Relaxed point defects in SbTaO5 (Cc)

Each is one defect in a periodic cell, named by the atoms that it adds and removes. Nearby atoms may have rearranged, and its site needn't be the most stable one. Unless it was free, the lattice is the bulk crystal's, which may come from another functional.

One Ta vacancy (O50Sb10Ta9, charge -5), loosely relaxed in r2SCAN+rVV10:
69
Lattice="6.438 -7.1814 0.0235 -7.767 -2.3938 5.2462 -5.109 -7.1814 -5.2931" pbc="T T T"
Ta -0.61 -12.927 -4.18
O -5.419 -6.74 -4.013
Sb -3.608 -10.739 -3.807
Sb -3.657 -5.948 -3.83
O -1.837 -14.743 -3.289
O -1.804 -9.927 -3.307
O -4.439 -9.226 -2.896
O 2.051 -11.611 -2.828
O -0.85 -7.527 -2.535
O -0.823 -12.331 -2.371
O -7.255 -9.842 -2.434
O -3.283 -11.591 -2.028
O -3.362 -6.818 -1.996
O 3.11 -9.234 -1.928
O -6.068 -12.117 -1.558
Ta -7.811 -8.25 -1.476
Ta -1.364 -6.046 -1.45
Ta -1.346 -10.756 -1.426
O -6.054 -7.63 -1.355
O 0.336 -5.289 -1.377
O 0.396 -10.063 -1.331
Sb -4.546 -13.095 -1.24
Sb -4.258 -8.426 -1.158
Sb 2.151 -6.017 -1.165
Sb 2.187 -10.852 -1.071
O -2.535 -13.957 -0.676
O -8.997 -11.509 -0.662
O -2.467 -9.226 -0.729
O -2.433 -4.448 -0.671
O 3.983 -6.814 -0.645
O -5.086 -14.706 -0.281
O 1.386 -7.559 -0.261
O -5.058 -9.91 -0.223
O -5.089 -5.19 -0.219
O 1.316 -2.738 -0.231
O -1.5 -11.613 0.223
O -7.922 -9.206 0.152
O -1.467 -6.888 0.176
O -1.497 -2.175 0.238
O -7.817 -13.842 0.379
O -10.492 -9.906 0.627
O 2.448 -5.14 0.636
O -4.013 -12.333 0.65
O -3.979 -7.573 0.657
O -3.977 -2.778 0.678
Ta -8.405 -10.873 1.027
O -6.769 -6.7 1.23
Ta -8.497 -6.015 1.155
O -0.231 -4.387 1.175
O -6.691 -11.533 1.276
O -0.279 -9.13 1.263
Ta -2.033 -8.362 1.371
Ta -1.992 -3.789 1.408
Sb -4.922 -10.767 1.482
Sb 1.493 -8.345 1.499
Sb -4.912 -5.98 1.552
O -3.145 -5.192 1.824
O -9.598 -7.549 1.922
O -3.14 -9.979 2.006
O 0.71 -6.802 2.348
O -5.759 -9.271 2.373
O -5.758 -4.425 2.372
O -8.606 -5.126 2.8
O -2.053 -7.577 2.902
O -4.794 -6.876 3.26
O -4.688 -2.018 3.287
Ta -2.711 -10.809 3.948
O -0.992 -10.073 3.935
Sb -5.614 -3.62 4.108

One Ta vacancy (O50Sb10Ta9, charge -4, atomic moments summing to 0.8 μB), loosely relaxed in r2SCAN+rVV10:
69
Lattice="6.438 -7.1814 0.0235 -7.767 -2.3938 5.2462 -5.109 -7.1814 -5.2931" pbc="T T T"
Ta -0.621 -12.923 -4.181
O -5.432 -6.735 -4.015
Sb -3.627 -10.74 -3.815
Sb -3.663 -5.963 -3.826
O -1.838 -14.752 -3.285
O -1.827 -9.941 -3.292
O 2.036 -11.612 -2.854
O -4.444 -9.23 -2.895
O -0.853 -7.534 -2.534
O -0.857 -12.319 -2.373
O -7.239 -9.896 -2.443
O -3.336 -11.595 -2
O -3.366 -6.823 -1.996
O 3.11 -9.229 -1.945
Ta -7.79 -8.311 -1.491
Ta -1.369 -6.05 -1.465
O -6.023 -12.221 -1.368
Ta -1.343 -10.751 -1.411
O -6.051 -7.657 -1.354
O 0.323 -5.273 -1.373
O 0.387 -10.049 -1.333
Sb -4.327 -13.185 -1.183
Sb -4.256 -8.441 -1.156
Sb 2.14 -6 -1.177
Sb 2.17 -10.85 -1.102
O -2.489 -13.975 -0.662
O -9.008 -11.521 -0.659
O -2.472 -9.233 -0.713
O 3.973 -6.789 -0.651
O -2.44 -4.428 -0.715
O -5.084 -14.715 -0.283
O -5.067 -9.99 -0.274
O 1.374 -7.536 -0.26
O -5.082 -5.19 -0.23
O 1.287 -2.738 -0.235
O -7.92 -9.231 0.148
O -1.492 -11.63 0.229
O -1.485 -6.877 0.168
O -1.501 -2.125 0.218
O -7.829 -13.841 0.365
O -10.495 -9.912 0.623
O 2.421 -5.136 0.643
O -3.989 -2.763 0.645
O -3.987 -12.342 0.663
O -3.993 -7.594 0.657
Ta -8.423 -10.891 1.037
O -6.744 -6.715 1.243
Ta -8.457 -6.014 1.205
O -6.7 -11.539 1.278
O -0.287 -9.106 1.266
O -0.285 -4.375 1.272
Ta -2.044 -3.734 1.298
Ta -2.034 -8.329 1.379
Sb -4.932 -10.765 1.484
Sb 1.489 -8.337 1.49
Sb -4.899 -5.973 1.546
O -3.132 -5.168 1.8
O -9.597 -7.549 1.912
O -3.147 -9.953 2.003
O -5.767 -9.261 2.358
O 0.715 -6.784 2.369
O -5.756 -4.422 2.363
O -8.584 -5.107 2.819
O -2.008 -7.467 2.878
O -4.779 -6.869 3.258
O -4.683 -2.021 3.276
Ta -2.709 -10.76 3.925
O -0.987 -10.043 3.922
Sb -5.621 -3.625 4.102

One Sb vacancy (O50Sb9Ta10, charge -5), loosely relaxed in r2SCAN+rVV10:
69
Lattice="6.438 -7.1814 0.0235 -7.767 -2.3938 5.2462 -5.109 -7.1814 -5.2931" pbc="T T T"
O 0.626 -14.254 -4.581
Ta -0.736 -13.169 -4.113
Sb -3.585 -10.729 -3.827
O -1.865 -14.702 -3.299
O -1.765 -10.001 -3.301
O -4.422 -9.259 -2.886
O 2.125 -11.572 -2.824
O -7.279 -9.799 -2.499
O -0.713 -12.393 -2.36
O -0.78 -7.58 -2.44
O -3.276 -11.612 -2.028
O 3.163 -9.127 -1.877
O -3.299 -6.923 -1.826
O -6.01 -12.027 -1.712
Ta -1.614 -6.022 -1.589
Ta -1.292 -10.83 -1.418
Ta -7.822 -8.275 -1.423
O -6.065 -7.633 -1.393
O 0.349 -10.004 -1.275
O 0.21 -5.321 -1.323
Sb -4.348 -13.086 -1.198
Sb 2.181 -10.833 -1.159
Sb -4.274 -8.431 -1.151
Sb 1.992 -5.997 -1.166
O -8.726 -11.674 -0.765
O 3.801 -6.742 -0.699
O -2.58 -13.993 -0.644
O -2.456 -9.286 -0.647
O -2.46 -4.47 -0.567
O -5.789 -14.095 -0.476
O 1.411 -2.808 -0.288
O -5.032 -9.941 -0.212
O 1.324 -7.585 -0.243
O -5.043 -5.171 -0.179
O -1.442 -11.651 0.214
O -7.836 -9.216 0.158
O -1.475 -6.885 0.211
O -1.48 -2.21 0.173
O -8.067 -13.945 0.3
O -3.947 -12.27 0.646
O -10.243 -10.123 0.561
O -4.02 -7.616 0.702
O 2.366 -5.195 0.675
O -3.983 -2.779 0.662
O -6.699 -11.518 1.187
Ta -8.474 -10.789 1.15
Ta -1.992 -8.397 1.171
O -0.23 -4.339 1.188
O -0.288 -9.164 1.313
O -6.756 -6.681 1.323
Ta -8.499 -5.952 1.349
Ta -1.975 -3.712 1.294
Sb 1.486 -8.366 1.49
Sb -4.91 -6.003 1.529
Sb -4.918 -10.75 1.553
O -3.115 -9.913 2.048
O -9.431 -7.475 1.987
O -3.049 -5.249 2.019
O -5.814 -9.222 2.35
O 0.693 -6.833 2.392
O -5.628 -4.411 2.373
O -2.188 -7.563 2.834
O -8.549 -4.96 2.88
O -4.718 -6.859 3.305
O -4.64 -2.003 3.291
O -0.82 -10.037 3.826
Ta -2.343 -6.033 3.969
Ta -2.604 -10.547 4.086
Sb -5.497 -3.659 4.116

One Sb vacancy (O50Sb9Ta10, charge -4, atomic moments summing to 0.8 μB), loosely relaxed in r2SCAN+rVV10:
69
Lattice="6.438 -7.1814 0.0235 -7.767 -2.3938 5.2462 -5.109 -7.1814 -5.2931" pbc="T T T"
O 0.626 -14.265 -4.573
Ta -0.749 -13.19 -4.119
Sb -3.568 -10.72 -3.841
O -1.881 -14.695 -3.279
O -1.749 -10.005 -3.311
O -4.402 -9.243 -2.906
O 2.104 -11.775 -2.751
O -7.257 -9.783 -2.488
O -0.714 -12.396 -2.366
O -0.8 -7.586 -2.429
O -3.268 -11.603 -2.031
O 3.111 -9.235 -1.936
O -6.025 -12.028 -1.76
O -3.333 -6.851 -1.847
Ta -1.581 -6.02 -1.571
Ta -1.293 -10.831 -1.434
Ta -7.819 -8.261 -1.416
O -6.065 -7.616 -1.399
O 0.395 -10.038 -1.347
O 0.222 -5.32 -1.332
Sb -4.354 -13.067 -1.201
Sb -4.266 -8.403 -1.178
Sb 2.003 -6.007 -1.163
Sb 2.19 -10.792 -1.051
O -8.717 -11.678 -0.767
O -2.451 -9.264 -0.664
O 3.797 -6.784 -0.701
O -2.587 -13.983 -0.632
O -2.485 -4.457 -0.568
O -5.793 -14.042 -0.426
O 1.424 -2.809 -0.305
O -5.024 -9.929 -0.241
O 1.322 -7.592 -0.239
O -5.059 -5.153 -0.194
O -1.451 -11.632 0.203
O -7.815 -9.215 0.168
O -1.493 -6.869 0.221
O -1.488 -2.226 0.17
O -8.069 -13.967 0.299
O -10.228 -10.13 0.562
O -3.957 -12.267 0.658
O -4.028 -7.609 0.691
O 2.367 -5.205 0.673
O -3.982 -2.755 0.712
Ta -8.466 -10.775 1.148
O -6.689 -11.558 1.194
Ta -2.004 -8.396 1.174
O -0.206 -4.337 1.167
O -0.297 -9.161 1.289
O -6.754 -6.672 1.303
Ta -8.497 -5.943 1.344
Ta -1.945 -3.717 1.331
Sb -4.927 -10.726 1.522
Sb 1.467 -8.347 1.511
Sb -4.909 -6.003 1.527
O -9.451 -7.441 2.017
O -3.057 -5.247 2.011
O -3.136 -9.915 2.063
O -5.839 -9.24 2.356
O 0.664 -6.826 2.403
O -5.629 -4.411 2.364
O -2.176 -7.568 2.841
O -8.538 -4.943 2.874
O -4.709 -6.872 3.299
O -4.637 -2 3.301
O -0.803 -10.023 3.835
Ta -2.352 -6.032 3.97
Ta -2.572 -10.556 4.093
Sb -5.482 -3.661 4.11

One interstitial O atom (O51Sb10Ta10, charge -2), loosely relaxed in r2SCAN+rVV10:
71
Lattice="6.438 -7.1814 0.0235 -7.767 -2.3938 5.2462 -5.109 -7.1814 -5.2931" pbc="T T T"
Ta -0.648 -13.272 -4.123
O -5.37 -6.768 -3.975
Sb -3.626 -10.787 -3.864
Sb -3.607 -5.962 -3.815
O -1.824 -9.921 -3.374
O -1.797 -14.737 -3.285
O 2.081 -11.59 -2.877
O -4.408 -9.238 -2.947
O -0.761 -12.246 -2.59
O -7.267 -9.896 -2.413
O -0.818 -7.4 -2.426
O -3.321 -11.612 -2.053
O 3.137 -9.221 -2.017
O -3.334 -6.801 -2.015
Ta -1.35 -10.748 -1.505
Ta -1.297 -5.695 -1.457
O -6.033 -12.396 -1.355
O 0.364 -9.975 -1.407
Ta -7.792 -8.325 -1.404
O -6.071 -7.615 -1.38
O 0.492 -5.318 -1.263
Sb -4.248 -13.194 -1.159
Sb -4.266 -8.392 -1.226
Sb 2.26 -6.096 -1.167
Sb 2.114 -10.793 -1.133
O -8.882 -11.582 -0.673
O -2.468 -9.214 -0.7
O 4.042 -6.906 -0.673
O -2.473 -14.013 -0.633
O -2.664 -4.534 -0.48
O -5.083 -14.708 -0.268
O -5.077 -9.916 -0.32
O -5.187 -5.111 -0.256
O 1.385 -2.807 -0.301
O 1.426 -7.597 -0.249
O -1.45 -11.833 -0.102
O -7.869 -14.094 0.117
O -1.464 -6.805 0.111
O -7.887 -9.237 0.2
O -1.471 -2.101 0.199
O -3.961 -12.284 0.639
O -10.409 -9.951 0.623
O -3.999 -7.506 0.584
O 2.491 -5.189 0.635
O -4.012 -2.745 0.656
O -6.736 -11.509 1.242
Ta -2.006 -8.312 1.161
Ta -2.023 -3.569 1.232
Ta -8.455 -10.749 1.261
O -0.311 -9.093 1.28
O -6.75 -6.698 1.327
Ta -8.459 -5.921 1.321
O -0.321 -4.365 1.266
Sb -4.96 -10.689 1.43
Sb 1.487 -8.346 1.501
Sb -4.941 -5.942 1.459
O -9.561 -7.641 1.834
O -3.267 -9.756 1.995
O -3.122 -5.159 1.997
O -1.594 -11.41 2.084
O -5.835 -9.224 2.341
O 0.724 -6.794 2.388
O -5.571 -4.362 2.383
O -2.067 -7.437 2.79
O -4.609 -6.856 3.248
O -8.839 -5.926 3.282
O -4.669 -1.993 3.303
Ta -2.574 -11.008 3.665
Ta -2.652 -5.92 3.856
O -0.983 -10.056 4.104
Sb -5.605 -3.607 4.124

One interstitial O atom (O51Sb10Ta10, charge -1, atomic moments summing to 0.9 μB), loosely relaxed in r2SCAN+rVV10:
71
Lattice="6.438 -7.1814 0.0235 -7.767 -2.3938 5.2462 -5.109 -7.1814 -5.2931" pbc="T T T"
Ta -0.658 -13.247 -4.098
O -5.38 -6.75 -3.978
Sb -3.625 -10.772 -3.86
Sb -3.607 -5.957 -3.813
O -1.817 -9.934 -3.373
O -1.799 -14.736 -3.294
O 2.069 -11.588 -2.89
O -4.406 -9.229 -2.943
O -0.768 -12.255 -2.55
O -7.26 -9.901 -2.421
O -0.811 -7.479 -2.418
O -3.321 -11.612 -2.05
O 3.12 -9.206 -2.015
O -3.324 -6.816 -2.012
Ta -1.351 -10.735 -1.491
O -6.044 -12.402 -1.369
O 0.367 -9.989 -1.397
Ta -7.791 -8.33 -1.414
O -6.072 -7.62 -1.377
Ta -1.307 -5.859 -1.429
O 0.447 -5.312 -1.299
Sb -4.257 -13.194 -1.176
Sb 2.128 -10.794 -1.15
Sb -4.272 -8.402 -1.215
Sb 2.23 -6.074 -1.169
O -8.884 -11.582 -0.689
O -2.468 -9.212 -0.695
O 4.027 -6.874 -0.683
O -2.469 -14.003 -0.64
O -2.566 -4.476 -0.589
O -5.072 -14.707 -0.268
O -5.079 -9.93 -0.315
O 1.411 -7.588 -0.256
O -5.125 -5.136 -0.275
O 1.382 -2.787 -0.3
O -1.449 -11.784 -0.04
O -7.882 -14.077 0.126
O -7.893 -9.235 0.201
O -1.468 -6.844 0.152
O -1.494 -2.048 0.222
O -3.962 -12.293 0.636
O -10.41 -9.943 0.618
O -3.998 -7.527 0.599
O 2.478 -5.18 0.631
O -4.001 -2.754 0.638
O -6.739 -11.526 1.233
Ta -8.451 -10.775 1.221
Ta -2.022 -8.366 1.2
Ta -2.024 -3.578 1.23
O -0.313 -9.121 1.286
O -6.762 -6.691 1.314
Ta -8.478 -5.948 1.278
O -0.318 -4.346 1.252
Sb -4.968 -10.707 1.431
Sb 1.486 -8.352 1.49
Sb -4.939 -5.949 1.452
O -9.558 -7.614 1.894
O -3.232 -9.808 1.976
O -3.099 -5.17 1.955
O -1.567 -11.486 2.175
O -5.808 -9.216 2.336
O 0.715 -6.802 2.375
O -5.551 -4.357 2.368
O -2.079 -7.462 2.808
O -4.62 -6.844 3.245
O -8.814 -5.746 3.269
O -4.664 -1.993 3.293
Ta -2.621 -10.897 3.752
Ta -2.659 -5.929 3.851
O -0.981 -10.017 4.084
Sb -5.607 -3.6 4.111

One interstitial Ta atom (O50Sb10Ta11, charge +5), loosely relaxed in r2SCAN+rVV10:
71
Lattice="6.438 -7.1814 0.0235 -7.767 -2.3938 5.2462 -5.109 -7.1814 -5.2931" pbc="T T T"
Ta -0.584 -13.165 -4.041
O -5.328 -6.738 -3.912
Sb -3.6 -10.847 -3.81
Sb -3.556 -5.91 -3.831
O -1.745 -14.773 -3.353
O -1.804 -10.004 -3.251
O -4.457 -9.291 -2.987
O 2.171 -11.472 -2.927
O -0.75 -12.376 -2.363
O -7.163 -10 -2.394
O -0.804 -7.528 -2.429
O -3.308 -11.652 -1.977
O -3.303 -6.782 -2.006
O 3.136 -9.247 -1.833
Ta -7.956 -8.453 -1.671
Ta -1.294 -10.837 -1.375
Sb -4.099 -8.443 -1.359
O 0.403 -5.274 -1.356
Sb -4.199 -13.315 -1.278
O -5.963 -12.451 -1.336
O 0.395 -10.068 -1.328
Ta -1.32 -5.991 -1.339
O -6.059 -7.842 -1.155
Sb 2.165 -10.877 -1.09
Sb 2.198 -5.977 -1.059
O -2.388 -14.068 -0.677
O -8.854 -11.587 -0.681
O -2.455 -9.266 -0.667
O 4.011 -6.786 -0.635
O -2.439 -4.445 -0.631
O -5.027 -14.789 -0.328
O 1.38 -7.581 -0.334
O -5.066 -5.238 -0.256
O 1.412 -2.841 -0.243
O -4.991 -9.923 -0.066
O -1.61 -6.946 0.223
O -7.822 -14.002 0.257
O -1.42 -11.685 0.281
O -7.798 -9.187 0.275
O -1.417 -2.04 0.268
O -3.888 -12.474 0.585
O -10.339 -9.947 0.635
O -4.193 -7.617 0.67
O 2.524 -5.191 0.72
O -3.989 -2.832 0.686
Sb -6.053 -8.508 0.766
Ta -8.477 -6.003 1.245
Ta -1.903 -3.619 1.196
O -6.737 -11.481 1.268
Ta -8.551 -10.905 1.263
O -0.327 -9.22 1.273
Ta -2.024 -8.508 1.295
O -0.259 -4.46 1.252
Sb 1.445 -8.424 1.368
O -6.641 -6.769 1.378
Ta -4.889 -11.192 1.573
Sb -4.823 -5.767 1.56
O -3.181 -10.019 1.991
O -9.506 -7.58 1.968
O -3.028 -5.154 2.011
O 0.74 -6.878 2.273
O -5.713 -9.347 2.443
O -5.788 -4.364 2.384
O -8.597 -5.127 2.839
O -2.096 -7.542 2.877
O -4.611 -6.833 3.268
O -4.638 -2.057 3.265
Ta -2.649 -10.709 3.906
Ta -2.564 -5.971 3.892
O -0.936 -10.031 3.98
Sb -5.611 -3.668 4.161

One interstitial Sb atom (O50Sb11Ta10, charge +5), loosely relaxed in r2SCAN+rVV10:
71
Lattice="6.438 -7.1814 0.0235 -7.767 -2.3938 5.2462 -5.109 -7.1814 -5.2931" pbc="T T T"
Ta -0.771 -13.283 -4.005
O -5.428 -6.693 -4.022
Sb -3.595 -10.68 -3.862
Sb -3.565 -6.24 -3.728
O -1.839 -14.754 -3.267
O -1.782 -9.933 -3.292
O -4.367 -9.13 -2.96
O 2.017 -11.691 -2.851
O -0.824 -12.279 -2.454
O -7.229 -9.962 -2.395
O -0.85 -7.475 -2.407
O -3.329 -11.541 -2.032
O 3.113 -9.19 -2.011
O -3.331 -6.832 -1.904
Sb -4.131 -13.179 -1.384
Ta -1.348 -10.742 -1.385
O 0.372 -10.018 -1.39
Ta -7.768 -8.414 -1.422
O -6.084 -7.641 -1.381
Ta -1.345 -5.885 -1.359
O 0.364 -5.197 -1.315
O -6.107 -12.584 -1.194
Sb -4.304 -8.446 -1.169
Sb 2.164 -10.714 -1.072
Sb 2.126 -6.018 -1.096
O -2.511 -14.027 -0.673
O -8.879 -11.623 -0.715
O -2.474 -9.202 -0.656
O 3.989 -6.765 -0.654
O -2.466 -4.351 -0.68
O -5.099 -5.137 -0.389
O -5.102 -9.98 -0.281
O 1.374 -7.587 -0.261
O 1.369 -2.79 -0.332
O -5.094 -14.676 -0.113
O -7.855 -13.931 0.248
O -1.649 -11.69 0.195
O -7.896 -9.239 0.246
O -1.461 -6.792 0.255
O -1.422 -1.993 0.26
O -4.253 -12.371 0.632
O -10.396 -10.04 0.577
O -4.024 -7.575 0.642
Sb -6.127 -13.22 0.722
O 2.507 -5.13 0.669
O -3.95 -2.752 0.68
Ta -8.553 -10.722 1.235
O -0.296 -9.201 1.229
Ta -1.951 -8.382 1.176
O -6.791 -6.784 1.219
Ta -8.477 -6.06 1.236
Ta -1.942 -3.548 1.21
Sb -5.022 -5.985 1.314
O -0.263 -4.333 1.333
O -6.701 -11.496 1.357
Sb -4.876 -10.503 1.533
Sb 1.472 -8.405 1.469
O -3.117 -5.155 1.885
O -3.073 -9.91 1.987
O -9.639 -7.586 1.951
O -5.734 -4.448 2.236
O 0.605 -6.858 2.293
O -5.823 -9.098 2.371
O -8.577 -5.116 2.831
O -2.11 -7.559 2.869
O -4.679 -6.801 3.242
O -4.681 -2.036 3.278
Ta -2.901 -6.009 3.592
Ta -2.606 -10.724 3.868
O -0.902 -10.014 3.921
Sb -5.581 -3.694 3.983

One interstitial Sb atom (O50Sb11Ta10, charge +3), loosely relaxed in r2SCAN+rVV10:
71
Lattice="6.438 -7.1814 0.0235 -7.767 -2.3938 5.2462 -5.109 -7.1814 -5.2931" pbc="T T T"
Ta -0.652 -13.132 -3.997
O -5.407 -6.722 -3.918
Sb -3.696 -10.736 -3.797
Sb -3.613 -5.915 -3.839
O -1.861 -14.706 -3.404
O -1.878 -9.96 -3.278
O 2.046 -11.535 -2.943
O -4.528 -9.217 -2.901
O -7.238 -9.913 -2.49
O -0.828 -7.459 -2.528
O -0.833 -12.311 -2.34
O -3.395 -11.585 -1.982
O -3.338 -6.767 -2.013
O 3.126 -9.254 -1.906
Ta -7.987 -8.373 -1.658
O 0.39 -5.256 -1.461
O -6.065 -12.411 -1.35
Ta -1.383 -10.737 -1.395
O 0.328 -10.011 -1.374
Ta -1.359 -5.943 -1.407
Sb -4.289 -13.25 -1.265
Sb 2.118 -10.815 -1.167
Sb -4.278 -8.343 -1.241
O -6.202 -7.742 -1.179
Sb 2.18 -5.928 -1.018
O -2.464 -13.964 -0.69
O -8.959 -11.647 -0.707
O -2.557 -9.178 -0.681
O -2.476 -4.411 -0.694
O 3.991 -6.735 -0.595
O -5.081 -14.76 -0.328
O 1.306 -7.506 -0.305
O -5.086 -5.164 -0.308
O 1.32 -2.769 -0.253
O -5.149 -9.821 -0.063
O -8.172 -9.35 -0.035
O -1.587 -6.868 0.18
O -1.459 -2.009 0.246
O -7.885 -13.98 0.256
O -1.558 -11.52 0.266
O -4.013 -12.406 0.601
O -4.025 -2.769 0.61
O -10.494 -9.982 0.653
O -4.207 -7.535 0.674
O 2.455 -5.099 0.737
Sb -6.46 -8.486 1.015
Ta -8.575 -10.91 1.195
O -0.384 -9.147 1.224
Ta -2.076 -8.422 1.235
Ta -8.566 -5.869 1.228
O -0.324 -4.394 1.219
Ta -1.999 -3.595 1.164
O -6.765 -11.397 1.276
O -6.741 -6.406 1.32
Sb 1.397 -8.37 1.384
Sb -4.868 -10.953 1.537
Sb -4.882 -5.743 1.5
O -9.542 -7.528 1.915
O -3.118 -9.998 1.955
O -3.078 -5.135 1.977
O 0.647 -6.82 2.289
O -5.746 -4.27 2.352
O -5.475 -9.347 2.575
O -2.165 -7.522 2.858
O -8.628 -5.067 2.868
O -4.728 -1.99 3.205
O -4.679 -6.777 3.261
Ta -2.682 -10.657 3.919
Ta -2.658 -5.969 3.88
O -0.979 -9.96 3.95
Sb -5.66 -3.606 4.129

One interstitial Sb atom (O50Sb11Ta10, charge +4, atomic moments summing to 0.9 μB), loosely relaxed in r2SCAN+rVV10:
71
Lattice="6.438 -7.1814 0.0235 -7.767 -2.3938 5.2462 -5.109 -7.1814 -5.2931" pbc="T T T"
Ta -0.645 -13.137 -4.037
Sb -3.658 -10.809 -3.856
O -5.382 -6.693 -3.931
Sb -3.605 -5.838 -3.874
O -1.822 -14.723 -3.361
O -1.874 -9.946 -3.277
O -4.544 -9.242 -3.15
O 2.069 -11.47 -2.932
O -0.823 -12.321 -2.384
O -7.238 -9.923 -2.41
O -0.848 -7.484 -2.434
O -3.303 -6.673 -2.083
O -3.389 -11.577 -1.997
O 3.077 -9.211 -1.856
Ta -8.049 -8.387 -1.658
Sb -4.135 -8.379 -1.513
O -6.05 -12.381 -1.355
Ta -1.352 -10.766 -1.391
Ta -1.381 -5.935 -1.384
O 0.347 -5.221 -1.373
Sb -4.285 -13.226 -1.279
O 0.341 -10.017 -1.333
O -6.246 -7.713 -1.163
Sb 2.112 -10.833 -1.12
Sb 2.137 -5.924 -1.072
O -2.497 -13.993 -0.683
O -8.909 -11.53 -0.695
O -2.48 -9.24 -0.67
O 3.944 -6.742 -0.647
O -2.492 -4.387 -0.643
O -5.119 -14.721 -0.362
O 1.313 -7.522 -0.342
O -5.111 -5.183 -0.259
O 1.372 -2.824 -0.305
O -5.133 -9.916 -0.061
O -7.896 -13.976 0.243
O -1.691 -6.877 0.194
O -1.456 -11.629 0.255
O -7.862 -9.138 0.277
O -1.499 -1.993 0.255
O -3.976 -12.411 0.61
O -10.399 -9.886 0.608
Sb -6.101 -8.404 0.704
O 2.459 -5.163 0.716
O -4.053 -2.769 0.662
O -4.283 -7.528 0.774
Ta -8.567 -10.86 1.246
Ta -2.109 -8.435 1.247
Ta -8.56 -5.914 1.233
O -0.329 -4.424 1.222
Ta -1.972 -3.576 1.199
O -6.82 -11.52 1.287
O -0.406 -9.14 1.264
Sb 1.375 -8.367 1.364
O -6.731 -6.704 1.388
Sb -4.954 -11.033 1.564
Sb -4.894 -5.723 1.561
O -9.541 -7.51 1.934
O -3.236 -9.971 1.989
O -3.098 -5.092 2.011
O 0.678 -6.815 2.274
O -5.8 -9.284 2.41
O -5.846 -4.298 2.367
O -8.64 -5.066 2.844
O -2.173 -7.487 2.853
O -4.735 -2.006 3.25
O -4.681 -6.758 3.309
Ta -2.708 -10.661 3.908
Ta -2.644 -5.934 3.89
O -0.997 -9.978 3.974
Sb -5.671 -3.616 4.151

One interstitial Sb atom (O50Sb11Ta10, charge +2, atomic moments summing to 0.9 μB), loosely relaxed in r2SCAN+rVV10:
71
Lattice="6.438 -7.1814 0.0235 -7.767 -2.3938 5.2462 -5.109 -7.1814 -5.2931" pbc="T T T"
Ta -0.653 -13.158 -3.985
O -5.39 -6.706 -3.89
Sb -3.591 -5.883 -3.855
Sb -3.689 -10.762 -3.832
O -1.874 -14.713 -3.408
O -1.877 -9.956 -3.295
O -4.549 -9.247 -3.014
O 2.068 -11.505 -2.945
O -7.236 -9.904 -2.475
O -0.807 -7.465 -2.508
O -0.835 -12.301 -2.356
O -3.261 -6.699 -2.067
O -3.396 -11.577 -1.994
O 3.131 -9.265 -1.889
Ta -8.022 -8.368 -1.641
O 0.397 -5.254 -1.455
Ta -1.38 -10.715 -1.399
O 0.344 -10.016 -1.357
Ta -1.359 -5.937 -1.408
Sb -4.295 -13.228 -1.269
O -6.071 -12.398 -1.344
Sb -4.27 -8.338 -1.344
Sb 2.126 -10.828 -1.15
O -6.31 -7.701 -1.119
Sb 2.177 -5.942 -1.023
O -2.491 -13.947 -0.702
O -8.952 -11.636 -0.71
O -2.51 -9.187 -0.689
O -2.464 -4.398 -0.684
O 3.992 -6.747 -0.593
O -5.101 -14.74 -0.339
O 1.295 -7.511 -0.294
O -5.063 -5.181 -0.298
O 1.338 -2.802 -0.296
O -5.126 -9.858 -0.042
O -8.178 -9.328 -0.005
O -1.535 -11.528 0.244
O -1.605 -6.864 0.173
O -1.461 -2.009 0.244
O -7.888 -14.005 0.256
O -4.001 -12.409 0.603
O -10.503 -9.974 0.639
O -4.028 -2.769 0.623
O 2.458 -5.125 0.739
O -4.219 -7.529 0.773
Sb -6.384 -8.477 0.966
Ta -8.575 -10.888 1.201
O -0.416 -9.131 1.239
Ta -2.124 -8.418 1.225
Ta -8.548 -5.867 1.221
O -0.329 -4.423 1.202
Ta -1.989 -3.587 1.184
O -6.795 -11.455 1.282
O -6.736 -6.404 1.336
Sb 1.372 -8.376 1.392
Sb -4.897 -10.984 1.549
Sb -4.869 -5.753 1.522
O -9.502 -7.515 1.888
O -3.128 -10.005 1.963
O -3.071 -5.12 1.996
O 0.643 -6.813 2.292
O -5.741 -4.269 2.345
O -5.497 -9.38 2.594
O -2.167 -7.511 2.856
O -8.617 -5.066 2.865
O -4.766 -1.995 3.21
O -4.677 -6.77 3.307
Ta -2.688 -10.663 3.91
Ta -2.663 -5.973 3.895
O -0.985 -9.966 3.961
Sb -5.663 -3.614 4.127
